Relaxed structures from a DFT study of one HF molecule in phosphosilicate glass with one P to eight Si (modelled as Si32P4O74)

They can include metastable forms, forms that only their symmetry keeps from distorting, and reference structures, such as a clean host or a free molecule. Many lattices were held, and may come from another functional. Learned potentials proposed many of the starting structures, and made any amorphous part.

A cell of the film with one added HF (1 F, 1 H, 74 O, 4 P and 32 Si atoms), relaxed in r2SCAN+rVV10:
112
Lattice="12.0731 -0.0934 -0.0073 -0.094 11.4388 0.0469 -0.0072 0.0464 11.8446" pbc="T T T"
O 3.032 1.056 0.082
O 0.385 0.64 0.208
O 5.567 1.716 0.243
Si 4.104 5.942 0.164
O 1.326 3.082 0.328
Si 7.133 1.45 0.438
O 7.62 4.841 0.436
Si 8.527 10.209 0.4
O 9.908 11.032 0.373
O 7.302 11.27 0.521
Si 1.623 1.525 0.681
Si 1.453 4.622 0.719
O 4.074 9.876 0.72
P 6.967 6.095 0.774
O 9.98 2.736 0.867
O 3.006 5.024 0.907
O 5.437 5.988 1.115
O 8.518 9.259 1.702
O 7.595 2.205 1.808
O 7.603 6.794 2.033
O 5.999 8.771 2.117
Si 9.097 2.649 2.236
O 0.702 4.829 2.168
Si 4.638 9.6 2.188
O 1.667 1.312 2.274
O 0.643 7.381 2.406
Si 7.491 8.357 2.54
H 11.559 8.252 2.914
O 4.894 11.018 2.954
O 9.328 4.039 3.062
P 0.545 6.08 3.081
O 3.576 8.723 3.06
O 9.536 1.498 3.271
F 10.813 8.692 3.33
O 11.608 0.041 3.476
Si 1.11 0.432 3.488
O 1.725 10.439 3.636
O 11.24 5.786 3.763
O 7.713 8.52 4.13
Si 10.241 0.427 4.23
O 1.656 5.853 4.164
Si 10.271 4.563 4.261
Si 2.749 9.403 4.284
O 9.144 10.656 4.588
Si 5.039 11.123 4.569
O 1.53 1.346 4.749
O 11.286 3.427 4.829
O 4.79 1.225 4.958
O 6.525 10.724 5.012
Si 7.881 9.823 5.108
O 1.968 8.29 5.162
O 3.866 10.181 5.199
Si 2.364 6.734 5.345
O 3.993 6.677 5.329
O 9.376 5.084 5.507
O 10.609 1.065 5.685
O 5.094 3.345 6.135
Si 11.18 2.493 6.166
Si 1.688 1.431 6.322
P 4.677 1.863 6.383
O 6.071 5.686 6.593
Si 4.984 6.871 6.614
O 3.154 2.004 6.689
O 1.833 6.086 6.733
O 5.8 8.241 6.695
O 8.045 9.419 6.679
O 7.622 3.604 6.84
O 0.545 2.403 6.898
Si 9.054 4.343 6.92
O 1.46 11.33 6.929
Si 6.145 4.162 7.098
O 10.183 3.218 7.203
O 5.438 1.196 7.431
Si 6.867 8.952 7.698
O 4.03 6.835 7.93
O 9.032 5.385 8.142
Si 2.657 5.995 8.132
O 3.482 10.539 8.065
P 1.998 10.93 8.344
O 6.108 10.172 8.432
O 3.095 4.487 8.517
O 5.71 4.069 8.643
O 1.245 9.591 8.671
O 7.409 7.972 8.878
Si 4.713 10.462 9.165
O 1.921 0.54 9.304
O 11.374 5.661 9.291
O 1.808 6.621 9.331
Si 4.347 4.15 9.511
Si 9.793 5.439 9.569
O 4.839 0.281 10.096
O 4.309 9.168 10.071
O 4.017 2.78 10.232
Si 0.438 6.483 10.167
Si 0.619 9.436 10.208
O 9.22 6.744 10.345
O 11.522 10.438 10.29
O 9.661 4.05 10.358
Si 8.023 7.829 10.371
O -0.053 7.994 10.443
O 10.556 1.542 10.462
O 4.504 5.353 10.586
O 8.418 9.298 10.921
Si 4.34 1.452 11.074
O 8.031 2.084 11.063
Si 9.55 2.65 11.131
Si 11.154 0.221 11.198
O 1.894 9.523 11.203
Si 3.416 9.007 11.406
O 0.713 5.628 11.504
O 6.935 7.231 11.464
O 3.47 7.455 11.841

A cell of the film with one added HF (1 F, 1 H, 74 O, 4 P and 32 Si atoms), relaxed in r2SCAN+rVV10:
112
Lattice="12.0731 -0.0934 -0.0073 -0.094 11.4388 0.0469 -0.0072 0.0464 11.8446" pbc="T T T"
Si 4.064 6.021 0.14
O 5.519 1.643 0.352
O 7.543 4.876 0.45
Si 8.559 10.213 0.403
O 9.938 11.038 0.355
Si 7.105 1.44 0.463
O 1.309 3.13 0.5
O 7.333 11.269 0.539
Si 1.554 1.549 0.614
O 9.939 2.772 0.706
Si 1.413 4.689 0.76
P 6.914 6.147 0.767
O 3.942 9.922 0.773
O 2.976 5.09 0.866
O 5.384 6.09 1.112
O 8.594 9.264 1.719
O 7.625 2.209 1.804
O 7.552 6.85 2.026
O 6.033 8.915 1.997
Si 9.149 2.677 2.127
O 1.536 1.106 2.151
O 0.686 4.938 2.205
Si 4.631 9.659 2.189
O 0.728 7.507 2.411
Si 7.472 8.419 2.507
O 9.393 4.065 2.947
O 4.867 11.091 2.937
O 9.692 1.506 3.094
P 0.541 6.227 3.075
O 3.709 8.727 3.16
Si 1.071 0.297 3.432
O 1.74 10.343 3.608
O 11.488 11.278 3.575
O 11.195 5.935 3.713
O 7.65 8.588 4.106
Si 10.231 0.443 4.161
Si 10.288 4.645 4.16
O 1.592 5.928 4.216
Si 2.803 9.406 4.331
O 9.084 10.716 4.536
Si 5.016 11.23 4.545
O 1.518 1.3 4.621
O 11.315 3.523 4.741
O 4.825 1.351 4.905
O 6.491 10.809 4.997
Si 7.825 9.891 5.087
O 3.843 10.32 5.214
O 2.058 8.322 5.266
O 9.337 5.117 5.386
O 3.997 6.628 5.362
Si 2.366 6.737 5.391
O 10.564 1.158 5.58
Si 11.179 2.572 6.058
Si 1.678 1.442 6.189
O 5.083 3.428 6.182
P 4.657 1.941 6.347
O 3.119 2.059 6.574
Si 4.968 6.906 6.646
O 6.083 5.748 6.684
O 5.766 8.293 6.681
O 8.003 9.484 6.654
O 0.542 2.413 6.763
O 7.633 3.65 6.797
Si 9.058 4.41 6.823
O 1.83 6.075 6.769
O 1.465 11.348 6.837
O 10.202 3.301 7.107
Si 6.172 4.21 7.136
O 5.368 1.228 7.4
Si 6.831 9.009 7.683
O 9.055 5.482 8.02
O 3.996 6.921 7.951
O 3.452 10.599 8.075
Si 2.676 5.989 8.153
P 1.962 10.976 8.266
O 6.072 10.225 8.425
O 3.231 4.506 8.472
O 1.213 9.652 8.619
O 5.812 4.08 8.7
O 7.386 8.036 8.862
O 1.845 0.632 9.182
Si 4.689 10.533 9.171
O 11.341 5.643 9.287
H 1.295 2.138 9.363
O 1.808 6.538 9.373
Si 4.43 4.208 9.536
Si 9.75 5.454 9.483
F 0.953 3.005 9.589
O 4.824 0.371 10.074
O 4.282 9.264 10.106
Si 0.566 9.452 10.147
O 9.506 4.035 10.192
Si 0.407 6.455 10.163
O 11.449 10.436 10.199
O 10.345 1.484 10.307
O 4.098 2.874 10.319
O 9.175 6.742 10.291
Si 8.005 7.851 10.349
O -0.06 7.992 10.363
O 4.529 5.451 10.571
O 8.431 9.302 10.929
O 7.893 2.111 11.034
Si 9.425 2.651 10.997
Si 11.072 0.249 11.07
Si 4.336 1.5 11.108
O 1.83 9.595 11.147
O 6.915 7.267 11.445
Si 3.344 9.078 11.409
O 0.631 5.652 11.537
O 0.321 0.835 11.795
O 2.959 1.151 11.846
O 3.404 7.521 11.81

A cell of the film with one added HF (1 F, 1 H, 74 O, 4 P and 32 Si atoms), relaxed in r2SCAN+rVV10:
112
Lattice="12.0731 -0.0934 -0.0073 -0.094 11.4388 0.0469 -0.0072 0.0464 11.8446" pbc="T T T"
O 3.058 1.031 0.124
O 0.417 0.595 0.175
Si 4.095 5.916 0.179
O 5.605 1.647 0.287
O 1.326 3.038 0.365
Si 8.575 10.158 0.428
O 9.95 10.988 0.386
Si 7.175 1.399 0.462
O 7.601 4.806 0.456
O 7.352 11.219 0.551
Si 1.632 1.482 0.698
Si 1.425 4.586 0.741
O 10.023 2.704 0.849
P 6.954 6.064 0.792
O 4.055 9.845 0.753
O 2.981 5.001 0.894
O 5.424 5.972 1.14
O 8.597 9.206 1.742
O 7.652 2.153 1.825
O 7.595 6.766 2.049
O 6.047 8.796 2.081
Si 9.16 2.604 2.23
O 0.681 4.808 2.183
Si 4.658 9.576 2.206
O 1.633 1.241 2.287
O 0.716 7.369 2.369
Si 7.508 8.333 2.547
O 4.904 10.995 2.975
O 9.376 3.989 3.054
P 0.546 6.104 3.065
O 3.654 8.664 3.107
O 9.639 1.432 3.225
Si 1.133 0.347 3.512
O 11.548 11.314 3.586
O 11.216 5.817 3.73
O 1.808 10.389 3.652
O 7.72 8.497 4.14
Si 10.28 0.375 4.24
Si 10.297 4.568 4.249
O 1.62 5.828 4.191
Si 2.805 9.34 4.322
O 9.178 10.605 4.605
Si 5.059 11.098 4.588
O 1.523 1.292 4.761
O 11.325 3.447 4.833
O 4.802 1.198 4.979
O 6.557 10.721 5.014
Si 7.893 9.798 5.125
O 2.013 8.248 5.209
O 3.914 10.138 5.234
O 4 6.613 5.35
Si 2.361 6.675 5.367
O 9.343 5.036 5.473
O 10.626 1.068 5.67
Si 11.204 2.496 6.153
O 5.09 3.314 6.17
Si 1.689 1.391 6.333
P 4.679 1.829 6.406
O 6.091 5.645 6.615
Si 4.993 6.822 6.628
O 3.155 1.962 6.701
O 5.809 8.195 6.71
O 8.044 9.392 6.694
O 7.629 3.552 6.846
O 1.876 5.992 6.755
F 11.296 6.891 6.756
O 0.557 2.381 6.9
Si 9.051 4.313 6.896
O 1.46 11.294 6.949
Si 6.158 4.121 7.121
O 10.202 3.213 7.191
O 5.439 1.161 7.454
H 11.409 6.455 7.586
Si 6.869 8.915 7.713
O 4.054 6.785 7.957
O 9.021 5.346 8.133
O 3.49 10.516 8.083
Si 2.69 5.929 8.154
O 6.108 10.133 8.449
P 2.003 10.893 8.361
O 3.131 4.428 8.557
O 5.746 4.032 8.675
O 1.265 9.546 8.683
O 7.421 7.944 8.897
O 11.365 5.677 9.226
Si 4.716 10.433 9.186
O 1.92 0.499 9.326
O 1.814 6.554 9.339
Si 4.388 4.112 9.55
Si 9.781 5.399 9.557
O 4.852 0.249 10.121
O 4.306 9.145 10.097
Si 0.444 6.436 10.172
Si 0.626 9.393 10.213
O 4.068 2.751 10.29
O 9.704 4.008 10.344
O 11.518 10.384 10.279
O 10.566 1.49 10.448
O 9.218 6.691 10.354
Si 8.028 7.787 10.389
O -0.038 7.945 10.448
O 4.533 5.33 10.61
O 8.447 9.242 10.957
Si 4.371 1.412 11.118
O 8.053 2.046 11.076
Si 9.576 2.607 11.122
Si 11.176 0.175 11.186
O 1.888 9.495 11.22
Si 3.408 8.982 11.429
O 0.66 5.537 11.483
O 6.935 7.195 11.478
O 3.462 7.427 11.848

A cell of the film with one added HF (1 F, 1 H, 74 O, 4 P and 32 Si atoms), relaxed in r2SCAN+rVV10:
112
Lattice="11.4814 -0.0971 -0.2241 -0.0976 11.6864 0.1578 -0.2229 0.1594 11.5289" pbc="T T T"
Si 5.213 1.03 -0.059
O 10.364 3.448 -0.105
O 9.1 8.341 -0.018
Si 3.55 8.222 0.213
O 7.76 3.586 0.27
Si 11.262 2.232 0.406
Si 9.158 4.369 0.473
O 10.264 0.935 0.576
O 8.389 10.819 0.897
O 2.173 0.196 1.09
P 5.917 7.104 1.112
O 6.58 8.404 1.128
O 3.101 9.494 1.063
O 1.541 4.872 1.212
O 4.351 7.197 1.22
O 0.424 8.223 1.376
O 5.498 1.049 1.533
O 10.702 10.395 1.554
P 9.603 11.472 1.639
O 9.436 4.777 1.991
O 0.429 2.725 2.085
Si 2.634 10.625 2.1
P 1.479 3.898 2.288
O 6.382 6.213 2.286
O 2.802 3.095 2.546
Si 0.095 9.318 2.5
O 9.367 0.232 2.839
H 8.557 1.472 2.942
F 8.027 2.291 2.874
O 5.286 3.979 2.906
Si 5.12 0.466 2.994
O 1.447 10.03 3.018
O 3.846 11.052 3.045
Si 6.212 5.153 3.519
O 10.755 8.585 3.467
Si 4.062 3.172 3.586
Si 9.219 4.839 3.584
O 1.068 4.495 3.678
O 4.55 1.678 3.916
O 6.247 11.398 3.867
O 7.669 4.694 3.973
O 9.679 6.296 4.102
O 10.153 3.722 4.287
Si 10.615 7.479 4.631
O 5.48 5.76 4.834
Si 0.238 3.752 4.88
O 3.574 3.996 4.885
O 0.788 2.231 4.982
O 3.069 6.674 5.157
O 8.005 9.859 5.162
Si 7.007 11.127 5.246
O 0.543 6.98 5.32
Si 4.041 5.433 5.514
O 7.791 0.813 5.559
O 9.985 8.245 5.893
O 1.917 9.041 5.909
O 10.342 0.925 5.97
Si 1.925 7.425 6.027
Si 0.445 1.302 6.277
O 0.485 4.455 6.315
O 1.152 11.606 6.306
Si 8.629 8.958 6.36
O 5.993 10.753 6.474
Si 8.909 1.374 6.556
O 8.742 2.962 6.749
O 3.598 10.923 6.687
O 7.596 7.79 6.804
Si 2.06 10.372 6.79
O 3.983 5.192 7.115
O 4.658 8.645 7.098
P 4.818 10.09 7.218
O 0.783 2.212 7.604
O 2.064 6.924 7.577
O 8.999 9.906 7.603
O 8.368 5.364 7.663
Si 0.535 3.82 7.825
O 8.809 0.716 8.044
Si 8.962 3.91 8.045
Si 7.708 6.787 8.061
Si 2.892 5.68 8.237
O 10.575 3.974 8.333
O 1.751 9.986 8.329
O 1.785 4.523 8.586
Si 9.481 11.046 8.622
O 11.085 11.271 8.568
O 6.263 6.599 8.743
O 4.995 10.615 8.68
O 8.702 7.515 9.108
O 8.118 3.289 9.29
O 3.8 6.024 9.547
Si 0.911 10.725 9.491
O 5.744 4.288 9.886
Si 5.382 5.854 9.859
O 1.958 0.18 9.955
O 9.185 10.671 10.14
Si 5.231 10.13 10.215
Si 6.911 3.287 10.377
O 10.938 7.184 10.423
O 6.795 9.819 10.355
O 4.304 8.845 10.536
O 6.187 1.862 10.62
Si 9.333 7.263 10.559
O 0.482 9.7 10.649
O 8.805 5.859 11.109
O 2.033 7.642 11.149
Si 2.075 1.171 11.219
O 3.536 1.881 11.168
O 0.789 2.168 11.165
Si 8.182 9.918 11.15
O 4.789 11.331 11.178
O 5.862 6.421 11.332
Si 0.546 8.233 11.333

A cell of the film with one added HF (1 F, 1 H, 74 O, 4 P and 32 Si atoms), relaxed in r2SCAN+rVV10:
112
Lattice="11.4814 -0.0971 -0.2241 -0.0976 11.6864 0.1578 -0.2229 0.1594 11.5289" pbc="T T T"
O 10.414 3.489 -0.124
Si 5.212 1.036 -0.022
O 9.094 8.348 -0.009
O 7.809 3.567 0.317
Si 3.538 8.236 0.256
Si 11.247 2.214 0.365
F 4.042 4.582 0.359
O 10.217 0.959 0.528
Si 9.196 4.386 0.465
H 3.108 4.724 0.592
O 8.337 10.847 0.881
O 2.125 0.192 1.091
P 5.93 7.128 1.121
O 3.062 9.502 1.099
O 1.691 4.761 1.218
O 6.608 8.419 1.211
O 4.37 7.241 1.261
O 0.379 8.271 1.382
O 5.484 1.042 1.579
O 10.636 10.45 1.569
P 9.522 11.537 1.653
O 9.509 4.79 1.981
O 0.425 2.695 2.054
Si 2.578 10.635 2.126
O 6.39 6.156 2.237
P 1.51 3.797 2.311
Si 0.02 9.369 2.498
O 2.794 2.967 2.614
O 9.262 0.354 2.81
O 5.295 3.904 2.913
Si 5.1 0.428 3.03
O 1.379 10.058 3.038
O 3.788 11.063 3.075
O 10.68 8.597 3.449
Si 6.219 5.103 3.469
Si 4.08 3.118 3.622
O 1.061 4.466 3.644
Si 9.237 4.855 3.568
O 7.681 4.578 3.863
O 6.219 11.341 3.89
O 4.581 1.64 3.989
O 9.636 6.306 4.131
O 10.151 3.726 4.275
Si 10.604 7.494 4.617
O 5.513 5.73 4.791
Si 0.234 3.744 4.874
O 3.574 3.999 4.873
O 0.782 2.227 4.973
O 3.095 6.681 5.105
O 0.559 6.997 5.234
O 8.03 9.861 5.177
Si 7.02 11.12 5.255
Si 4.065 5.441 5.478
O 7.786 0.824 5.55
O 10.017 8.244 5.907
O 1.935 9.051 5.87
O 10.346 0.927 5.983
Si 1.937 7.432 5.965
Si 0.448 1.301 6.276
O 0.484 4.465 6.297
O 1.165 11.612 6.3
Si 8.652 8.952 6.369
O 6.022 10.753 6.506
Si 8.905 1.369 6.558
O 3.614 10.924 6.683
O 8.739 2.957 6.769
O 7.621 7.778 6.798
Si 2.074 10.372 6.769
O 4.003 5.21 7.077
O 4.669 8.647 7.102
P 4.831 10.092 7.229
O 2.061 6.924 7.511
O 0.8 2.224 7.591
O 9.021 9.894 7.614
O 8.375 5.356 7.682
Si 0.546 3.832 7.812
O 8.799 0.703 8.041
Si 8.968 3.905 8.066
Si 7.712 6.785 8.068
Si 2.908 5.703 8.192
O 10.589 3.973 8.329
O 1.743 9.977 8.302
O 1.802 4.544 8.555
Si 9.482 11.042 8.632
O 11.085 11.28 8.58
O 6.264 6.606 8.733
O 4.98 10.615 8.696
O 8.714 7.518 9.107
O 8.139 3.287 9.327
O 3.81 6.077 9.488
Si 0.916 10.713 9.474
O 5.794 4.332 9.912
Si 5.376 5.883 9.87
O 1.972 0.152 9.952
O 9.17 10.665 10.144
Si 5.223 10.132 10.232
Si 6.925 3.306 10.415
O 6.78 9.778 10.363
O 10.935 7.167 10.457
Si 9.326 7.275 10.566
O 4.265 8.873 10.565
O 0.49 9.676 10.621
O 6.179 1.895 10.671
O 0.784 2.152 11.136
O 8.786 5.868 11.108
Si 2.067 1.146 11.214
O 3.525 1.849 11.191
O 2.022 7.621 11.224
Si 8.164 9.924 11.163
O 4.823 11.338 11.205
O 5.883 6.541 11.293
Si 0.535 8.236 11.354

A cell of the film with one added HF (1 F, 1 H, 74 O, 4 P and 32 Si atoms), relaxed in r2SCAN+rVV10:
112
Lattice="11.4814 -0.0971 -0.2241 -0.0976 11.6864 0.1578 -0.2229 0.1594 11.5289" pbc="T T T"
O 10.365 3.369 -0.129
Si 5.185 0.987 0.006
O 8.959 8.28 0.028
Si 11.271 2.136 0.337
O 7.777 3.488 0.356
Si 3.504 8.305 0.403
O 10.4 0.76 0.478
Si 9.174 4.291 0.48
O 8.376 10.816 0.8
O 0.207 9.192 0.996
P 5.892 7.166 1.133
O 2.095 0.221 1.217
O 6.483 8.5 1.185
O 1.596 4.826 1.265
O 4.328 7.181 1.287
O 3.173 9.566 1.322
P 9.441 0.012 1.508
O 5.404 1.003 1.613
H 1.587 6.2 1.869
O 0.438 2.664 2.018
O 9.539 4.723 1.976
P 1.466 3.804 2.312
O 6.445 6.248 2.258
Si 2.532 10.678 2.288
O 8.759 0.924 2.41
F 1.546 7.052 2.358
O 10.292 10.679 2.356
Si -0.094 9.564 2.527
O 2.781 3.014 2.591
O 5.22 4.043 2.812
Si 5.054 0.476 3.109
O 10.776 8.258 3.131
O 1.289 10.123 3.154
O 3.672 11.188 3.286
Si 6.229 5.142 3.438
Si 4.069 3.209 3.587
Si 9.234 4.752 3.559
O 1.004 4.442 3.657
O 7.661 4.523 3.802
O 4.645 1.774 4
O 6.137 11.347 3.985
O 9.683 6.165 4.179
O 10.113 3.595 4.266
Si 10.674 7.396 4.481
O 5.572 5.736 4.798
Si 0.194 3.709 4.884
O 3.574 4.072 4.85
O 0.823 2.228 4.961
O 3.168 6.732 5.111
O 7.978 9.842 5.161
O 0.601 6.969 5.263
Si 7.018 11.133 5.299
O 7.869 0.82 5.495
Si 4.115 5.482 5.479
O 10.064 8.329 5.635
O 1.986 9.063 5.822
Si 1.98 7.45 5.948
O 10.41 0.926 5.987
O 1.251 11.637 6.186
Si 0.515 1.298 6.261
O 0.403 4.434 6.312
Si 8.73 8.931 6.277
Si 8.955 1.341 6.552
Si 2.184 10.418 6.649
O 3.74 10.918 6.55
O 6.142 10.828 6.658
O 8.779 2.919 6.807
O 7.794 7.72 6.81
O 4.06 5.231 7.077
O 4.808 8.66 7.064
P 4.901 10.106 7.237
O 2.125 6.955 7.505
O 9.186 9.844 7.514
O 0.893 2.21 7.578
O 8.441 5.305 7.74
Si 0.573 3.806 7.821
O 8.806 0.621 8.007
Si 9.006 3.844 8.119
Si 7.852 6.766 8.108
Si 2.951 5.719 8.182
O 1.912 10.133 8.2
O 10.63 3.885 8.393
O 1.832 4.563 8.519
O 11.133 11.346 8.521
Si 9.545 10.985 8.576
O 4.878 10.587 8.725
O 6.386 6.639 8.775
O 8.89 7.45 9.153
Si 0.916 10.633 9.346
O 8.126 3.229 9.352
O 3.861 6.069 9.494
O 5.807 4.35 9.95
Si 5.441 5.916 9.859
O 0.316 9.311 10.009
O 9.21 10.533 10.068
O 6.767 9.755 10.295
Si 5.195 10.094 10.251
O 1.783 11.558 10.337
Si 6.908 3.274 10.438
O 6.117 1.89 10.687
Si 9.303 7.193 10.689
O 4.208 8.88 10.658
O 10.894 7.065 10.912
O 0.808 2.104 11.097
O 8.705 5.764 11.11
Si 8.156 9.882 11.102
O 3.485 1.75 11.169
O 4.864 11.298 11.242
Si 2.031 1.04 11.275
O 5.858 6.532 11.329
Si 0.435 8.385 11.314
O 1.934 7.807 11.375

A cell of the film with one added HF (1 F, 1 H, 74 O, 4 P and 32 Si atoms), relaxed in r2SCAN+rVV10:
112
Lattice="11.4814 -0.0971 -0.2241 -0.0976 11.6864 0.1578 -0.2229 0.1594 11.5289" pbc="T T T"
O 10.392 3.469 -0.128
O 9.092 8.357 0.001
O 7.799 3.548 0.306
Si 3.54 8.213 0.253
Si 11.256 2.227 0.394
Si 9.187 4.372 0.469
O 10.246 0.95 0.562
O 8.355 10.851 0.898
O 2.172 0.199 1.085
O 6.563 8.427 1.143
O 3.093 9.501 1.079
O 1.512 4.895 1.212
P 5.91 7.123 1.152
O 4.343 7.195 1.264
O 0.396 8.265 1.391
O 5.5 1.013 1.497
O 10.647 10.433 1.598
P 9.543 11.531 1.679
O 9.482 4.759 1.992
O 0.422 2.73 2.074
Si 2.615 10.631 2.113
P 1.462 3.907 2.275
O 6.399 6.235 2.321
O 2.795 3.111 2.514
Si 0.054 9.361 2.513
O 9.28 0.34 2.838
O 5.269 3.997 2.877
Si 5.117 0.45 2.968
O 1.417 10.059 3.028
O 3.826 11.061 3.056
Si 6.217 5.14 3.518
O 10.744 8.586 3.483
Si 4.052 3.172 3.553
Si 9.236 4.843 3.581
O 1.064 4.488 3.676
O 6.266 11.427 3.834
O 4.563 1.687 3.87
O 7.676 4.587 3.889
O 9.649 6.301 4.122
O 10.153 3.72 4.293
F 5.417 8.555 4.376
Si 10.608 7.481 4.642
Si 0.243 3.738 4.879
O 3.565 3.969 4.871
O 5.516 5.678 4.88
O 0.792 2.219 4.981
O 3.086 6.64 5.168
O 8.028 9.892 5.187
Si 7.034 11.162 5.204
O 0.54 6.97 5.32
H 5.156 8.432 5.295
O 7.8 0.857 5.525
Si 4.049 5.386 5.522
O 9.983 8.236 5.911
O 1.936 9.018 5.913
O 10.346 0.927 5.981
Si 1.931 7.398 6.022
Si 0.447 1.293 6.278
O 0.495 4.445 6.313
O 1.148 11.592 6.305
Si 8.631 8.966 6.372
Si 8.908 1.382 6.549
O 5.997 10.858 6.454
O 3.59 10.914 6.691
O 8.743 2.97 6.76
O 7.593 7.798 6.82
Si 2.051 10.356 6.788
O 4.752 8.665 6.851
O 3.986 5.151 7.123
P 4.85 10.107 7.139
O 0.791 2.204 7.604
O 2.09 6.91 7.576
O 9.004 9.893 7.628
O 8.358 5.367 7.685
Si 0.539 3.811 7.825
O 8.793 0.71 8.03
Si 8.966 3.916 8.056
Si 7.707 6.797 8.081
Si 2.902 5.657 8.245
O 10.581 3.978 8.331
O 1.741 9.974 8.326
O 1.786 4.512 8.593
O 5.002 10.457 8.637
Si 9.474 11.051 8.631
O 11.079 11.275 8.571
O 6.258 6.623 8.768
O 8.705 7.519 9.125
O 8.137 3.292 9.311
Si 0.903 10.719 9.489
O 3.809 6.008 9.555
O 1.956 0.171 9.95
O 5.781 4.306 9.925
Si 5.391 5.865 9.893
Si 5.232 10.082 10.207
O 9.178 10.687 10.15
Si 6.934 3.283 10.4
O 6.798 9.805 10.36
O 10.927 7.177 10.46
O 6.191 1.864 10.611
Si 9.322 7.275 10.584
O 4.296 8.816 10.565
O 0.475 9.69 10.642
O 3.533 1.875 11.149
O 8.779 5.868 11.128
O 4.772 11.331 11.094
Si 2.071 1.165 11.212
O 0.788 2.165 11.156
O 2.019 7.638 11.191
Si 8.178 9.941 11.171
Si 4.985 1.174 11.434
O 5.852 6.431 11.37
Si 0.533 8.238 11.358

A cell of the film with one added HF (1 F, 1 H, 74 O, 4 P and 32 Si atoms), relaxed in r2SCAN+rVV10:
112
Lattice="11.4814 -0.0971 -0.2241 -0.0976 11.6864 0.1578 -0.2229 0.1594 11.5289" pbc="T T T"
O 10.407 3.436 -0.072
Si 5.24 1.034 -0.027
O 9.078 8.34 0.059
Si 3.563 8.154 0.166
O 7.817 3.61 0.353
Si 11.291 2.222 0.482
Si 9.234 4.39 0.505
O 10.298 0.941 0.661
O 2.251 0.054 1.007
O 8.426 10.835 0.976
O 4.354 7.05 1.106
P 5.925 7.095 1.088
O 3.174 9.38 1.091
O 6.49 8.434 1.22
O 1.422 5.013 1.308
O 0.379 8.187 1.327
O 5.539 1.05 1.561
O 10.744 10.405 1.607
P 9.633 11.486 1.756
O 9.517 4.802 2.028
Si 2.682 10.533 2.099
O 0.415 2.801 2.158
O 6.409 6.156 2.224
P 1.44 3.994 2.341
O 2.797 3.233 2.513
Si 0.111 9.275 2.479
O 9.396 0.253 2.938
O 5.305 3.936 2.893
Si 5.108 0.445 3.002
O 1.514 9.866 2.99
O 3.922 10.96 3.013
O 10.759 8.523 3.434
F 1.75 0.708 3.461
Si 6.224 5.124 3.478
Si 4.045 3.177 3.566
Si 9.241 4.867 3.613
O 1.073 4.516 3.778
O 4.476 1.665 3.878
O 7.68 4.601 3.895
O 6.264 11.475 3.915
H 1.301 1.346 4.016
O 9.648 6.303 4.208
O 10.14 3.728 4.331
Si 10.631 7.497 4.659
O 5.506 5.75 4.794
O 3.596 4.004 4.881
Si 0.214 3.79 4.961
O 0.756 2.253 5.104
O 3.097 6.692 5.157
O 8.041 9.926 5.198
O 0.561 6.993 5.347
Si 7.034 11.187 5.279
Si 4.067 5.444 5.502
O 7.785 0.876 5.637
O 10.034 8.319 5.9
O 1.936 9.068 5.926
Si 1.954 7.45 6.031
O 10.339 0.928 6.078
Si 0.43 1.307 6.425
O 0.45 4.477 6.397
Si 8.664 9.004 6.378
O 1.171 11.645 6.404
O 6.011 10.777 6.49
Si 8.904 1.394 6.653
O 3.618 10.942 6.739
O 8.792 2.986 6.845
O 7.649 7.806 6.792
Si 2.083 10.386 6.829
O 4.007 5.206 7.105
O 4.687 8.662 7.111
P 4.85 10.107 7.244
O 2.105 6.948 7.579
O 0.787 2.25 7.708
O 8.462 5.41 7.692
O 9.011 9.92 7.651
Si 0.551 3.861 7.913
O 8.795 0.719 8.133
Si 9.006 3.954 8.126
Si 7.725 6.806 8.054
Si 2.936 5.709 8.242
O 10.612 4.014 8.447
O 1.756 9.98 8.36
O 1.828 4.562 8.62
O 6.259 6.524 8.645
O 11.092 11.291 8.599
O 5.056 10.617 8.706
Si 9.49 11.049 8.684
O 8.599 7.566 9.176
O 8.137 3.354 9.362
Si 0.941 10.769 9.508
O 3.845 6.044 9.555
O 1.982 0.27 9.891
Si 5.43 5.87 9.851
O 5.762 4.303 9.988
Si 5.253 10.134 10.249
O 9.224 10.649 10.2
O 10.915 7.305 10.314
O 6.815 9.85 10.444
Si 6.944 3.311 10.462
O 4.326 8.834 10.514
Si 9.322 7.31 10.581
O 6.232 1.877 10.681
O 0.555 9.778 10.705
O 8.899 5.87 11.134
O 2.019 7.636 11.082
Si 2.12 1.155 11.234
O 3.568 1.897 11.209
Si 8.206 9.945 11.234
O 4.783 11.343 11.19
O 0.842 2.164 11.273
O 5.999 6.528 11.258
Si 0.55 8.268 11.296
